Relaxed structures: I4/mmm In(101) on I41/a BaWO4(001)

10 cells of In(101) on 3 of BaWO4(001), with [1-3-1] along [100]; the film is strained by +1.3% and −2.2% in the plane and +1.1% along its normal. The learned potential PET-MAD placed the film on the substrate, for up to three pairs of terminations. DFT then relaxed up to 6 Å on each side of the interface, with the rest of the substrate held and the rest of the film rigid, and the same atoms of each slab alone.

The interface (Ba18In50O72W18), relaxed in r2SCAN+rVV10:
158
Lattice="5.609 0 0 0 16.8271 0 0 0 44.8" pbc="T T F"
O 4.385 2.014 6.895
O 1.208 3.602 6.895
O 4.385 7.623 6.895
O 1.208 9.211 6.895
O 4.385 13.232 6.895
O 1.208 14.82 6.895
Ba 2.805 -0.002 7.815
Ba 2.805 5.607 7.815
Ba 2.805 11.217 7.815
W 5.605 2.802 7.9
W 5.605 8.411 7.9
W 5.605 14.021 7.9
O 0.81 1.493 8.834
O 4.795 4.106 8.845
O 0.81 7.102 8.834
O 4.795 9.715 8.845
O 0.81 12.711 8.834
O 4.795 15.324 8.845
O 3.533 1.507 9.971
O 2.076 4.098 9.969
O 3.533 7.116 9.971
O 2.076 9.707 9.969
O 3.533 12.725 9.971
O 2.076 15.316 9.969
Ba 0.001 0 10.957
W 2.805 2.803 10.959
Ba 0.001 5.609 10.957
W 2.805 8.412 10.959
Ba 0.001 11.218 10.957
W 2.805 14.021 10.959
O 1.509 2.088 11.956
O 4.1 3.521 11.956
O 1.509 7.697 11.956
O 4.1 9.13 11.956
O 1.509 13.306 11.956
O 4.1 14.739 11.956
O 4.1 0.717 13.097
O 1.509 4.892 13.097
O 4.1 6.326 13.097
O 1.509 10.501 13.097
O 4.1 11.935 13.097
O 1.509 16.11 13.097
W 2.804 0 14.097
Ba 0 2.804 14.097
W 2.804 5.609 14.097
Ba 0 8.414 14.097
W 2.804 11.218 14.097
Ba 0 14.023 14.097
O 2.088 1.295 15.097
O 3.521 4.314 15.097
O 2.088 6.904 15.097
O 3.521 9.923 15.097
O 2.088 12.514 15.097
O 3.521 15.532 15.097
O 4.892 1.295 16.237
O 0.717 4.314 16.237
O 4.892 6.904 16.237
O 0.717 9.923 16.237
O 4.892 12.514 16.237
O 0.717 15.532 16.237
W 0 0 17.237
Ba 2.804 2.804 17.237
W 0 5.609 17.237
Ba 2.804 8.414 17.237
W 0 11.218 17.237
Ba 2.804 14.023 17.237
O 1.295 0.717 18.237
O 4.314 4.892 18.237
O 1.295 6.326 18.237
O 4.314 10.501 18.237
O 1.295 11.935 18.237
O 4.314 16.11 18.237
O 4.314 2.088 19.377
O 1.295 3.521 19.377
O 4.314 7.697 19.377
O 1.295 9.13 19.377
O 4.314 13.306 19.377
O 1.295 14.739 19.377
Ba 2.805 0.001 20.324
W 0 2.804 20.377
Ba 2.804 5.609 20.358
W 0 8.413 20.381
Ba 2.805 11.217 20.358
W 0 14.023 20.377
O 0.752 1.529 21.374
O 4.891 4.098 21.381
O 0.731 7.127 21.384
O 4.879 9.699 21.384
O 0.719 12.729 21.38
O 4.857 15.298 21.374
O 3.632 1.494 22.368
O 1.98 15.333 22.366
O 2.051 4.133 22.499
O 3.605 7.107 22.466
O 2.006 9.717 22.467
O 3.557 12.691 22.497
W 2.842 2.765 23.361
W 2.807 8.412 23.401
W 2.768 14.061 23.359
Ba 0.002 16.825 23.515
Ba 0.005 5.57 23.558
Ba 5.607 11.256 23.555
O 1.637 1.963 24.371
O 4.106 3.425 24.415
O 1.584 7.653 24.442
O 4.034 9.171 24.438
O 1.502 13.403 24.413
O 3.975 14.86 24.368
In 4.321 2.636 27.022
In 4.231 9.228 27.045
In 1.378 14.159 27.032
In 1.526 0.869 27.147
In 1.434 7.574 27.057
In 1.486 4.266 27.16
In 4.248 5.966 27.205
In 1.434 10.832 27.188
In 4.19 12.539 27.15
In 4.245 15.922 27.167
In 3.425 0.849 29.871
In 0.609 2.51 29.854
In 3.424 4.189 29.859
In 0.626 5.891 29.872
In 3.412 7.584 29.893
In 0.603 9.22 29.888
In 3.413 10.912 29.867
In 0.598 12.601 29.853
In 3.389 14.282 29.853
In 0.614 15.959 29.863
In 5.363 0.765 32.57
In 2.558 2.448 32.57
In 5.363 4.131 32.57
In 2.558 5.813 32.57
In 5.363 7.496 32.57
In 2.558 9.179 32.57
In 5.363 10.861 32.57
In 2.558 12.544 32.57
In 5.363 14.227 32.57
In 2.558 15.909 32.57
In 1.638 0.793 35.231
In 4.442 2.475 35.231
In 1.638 4.158 35.231
In 4.442 5.841 35.231
In 1.638 7.524 35.231
In 4.442 9.206 35.231
In 1.638 10.889 35.231
In 4.442 12.572 35.231
In 1.638 14.255 35.231
In 4.442 15.937 35.231
In 3.532 0.801 37.952
In 0.727 2.484 37.952
In 3.532 4.167 37.952
In 0.727 5.849 37.952
In 3.532 7.532 37.952
In 0.727 9.215 37.952
In 3.532 10.898 37.952
In 0.727 12.58 37.952
In 3.532 14.263 37.952
In 0.727 15.946 37.952

The strained slab of I4/mmm In(101) alone (In50), relaxed in r2SCAN+rVV10:
50
Lattice="5.609 0 0 0 16.8271 0 0 0 24" pbc="T T F"
In 1.528 0.931 6.566
In 4.33 2.61 6.568
In 1.524 4.297 6.567
In 4.33 5.977 6.573
In 1.53 7.663 6.57
In 4.339 9.341 6.574
In 1.538 11.031 6.568
In 4.343 12.71 6.567
In 1.534 14.398 6.568
In 4.335 16.075 6.569
In 3.442 0.929 9.291
In 0.638 2.613 9.292
In 3.444 4.293 9.292
In 0.644 5.979 9.291
In 3.45 7.66 9.294
In 0.647 9.347 9.292
In 3.45 11.029 9.292
In 0.643 12.712 9.291
In 3.446 14.392 9.291
In 0.639 16.076 9.293
In 5.343 0.951 11.986
In 2.539 2.634 11.986
In 5.343 4.317 11.986
In 2.539 6 11.986
In 5.343 7.682 11.986
In 2.539 9.365 11.986
In 5.343 11.048 11.986
In 2.539 12.73 11.986
In 5.343 14.413 11.986
In 2.539 16.096 11.986
In 1.618 0.979 14.647
In 4.423 2.662 14.647
In 1.618 4.345 14.647
In 4.423 6.027 14.647
In 1.618 7.71 14.647
In 4.423 9.393 14.647
In 1.618 11.075 14.647
In 4.423 12.758 14.647
In 1.618 14.441 14.647
In 4.423 16.123 14.647
In 3.513 0.988 17.367
In 0.708 2.67 17.367
In 3.513 4.353 17.367
In 0.708 6.036 17.367
In 3.513 7.718 17.367
In 0.708 9.401 17.367
In 3.513 11.084 17.367
In 0.708 12.767 17.367
In 3.513 14.449 17.367
In 0.708 16.132 17.367
